Relaxed point defects in La2IrO6 (P212121)

Each is one defect in a periodic cell, named by the atoms that it adds and removes. Nearby atoms may have rearranged, and its site needn't be the most stable one. Unless it was free, the lattice is the bulk crystal's, which may come from another functional.

One O vacancy (Ir8La16O47), relaxed in r2SCAN:
71
Lattice="5.5378 -8.8051 0 -11.0757 0 0 0 0 -10.8434" pbc="T T T"
O -4.012 -1.077 -10.647
O -3.853 -4.171 -10.536
O 1.707 -4.088 -10.484
O -9.664 -1.146 -10.505
O -4.251 -7.287 -9.898
O 1.204 -7.336 -9.895
La -0.123 -5.244 -9.799
La -5.683 -5.365 -9.641
Ir -5.294 -0.166 -9.56
Ir -10.927 -0.035 -9.505
La -2.91 -2.604 -8.9
La -8.423 -2.553 -8.846
O -0.861 -1.441 -8.765
O 4.434 -7.628 -8.739
O -6.77 -0.546 -8.552
O -7.464 -4.779 -8.16
O -1.873 -4.794 -8.164
O -4.079 -0.365 -7.97
O -9.727 -0.274 -7.95
O 0.674 -3.594 -7.774
O -5.081 -3.22 -7.828
O 0.173 -6.213 -7.445
La 2.534 -6.952 -7.251
O -4.954 -5.85 -7.256
La -3.01 -6.989 -7.187
Ir -0.537 -4.601 -6.698
Ir -6.123 -4.387 -6.713
O -7.295 -2.789 -6.4
O -1.522 -2.964 -6.286
La -5.633 -1.073 -6.263
La -0.162 -1.026 -6.299
O -1.893 -8.518 -5.726
O 3.683 -8.416 -5.729
O -7.256 -5.478 -5.571
O -1.749 -5.552 -5.505
O 0.646 -4.536 -5.175
O -4.243 -7.7 -5.077
O 1.296 -7.661 -5.101
O -5.001 -4.207 -5.059
O -9.481 -1.553 -4.921
O -3.809 -1.498 -4.943
La -2.818 -3.551 -4.362
La -8.325 -3.528 -4.398
Ir 2.603 -8.79 -4.162
Ir -8.501 -0.072 -4.166
La -5.616 -6.207 -3.791
La -0.071 -6.323 -3.624
O -7.171 -1.383 -3.606
O -1.626 -1.272 -3.539
O -2.008 -7.554 -3.187
O 3.517 -7.421 -3.201
O -9.722 -0.145 -2.672
O -4.211 -0.03 -2.699
O -6.872 -4.319 -2.576
O -1.307 -4.338 -2.599
O -3.839 -5.614 -2.112
O -9.09 -2.967 -2.088
O -3.511 -2.951 -2.072
O 1.654 -5.623 -1.953
La -5.64 -1.958 -1.744
La -0.1 -1.961 -1.672
Ir -2.671 -4.411 -1.178
Ir -8.192 -4.355 -1.142
La -2.936 -7.965 -0.906
La 2.635 -7.86 -0.927
O -1.769 -5.95 -0.427
O -7.31 -5.876 -0.383
O -6.398 -0.127 -0.38
O -0.809 -0.025 -0.355
O -1.438 -3.308 -0.097
O -6.978 -3.216 -0.084
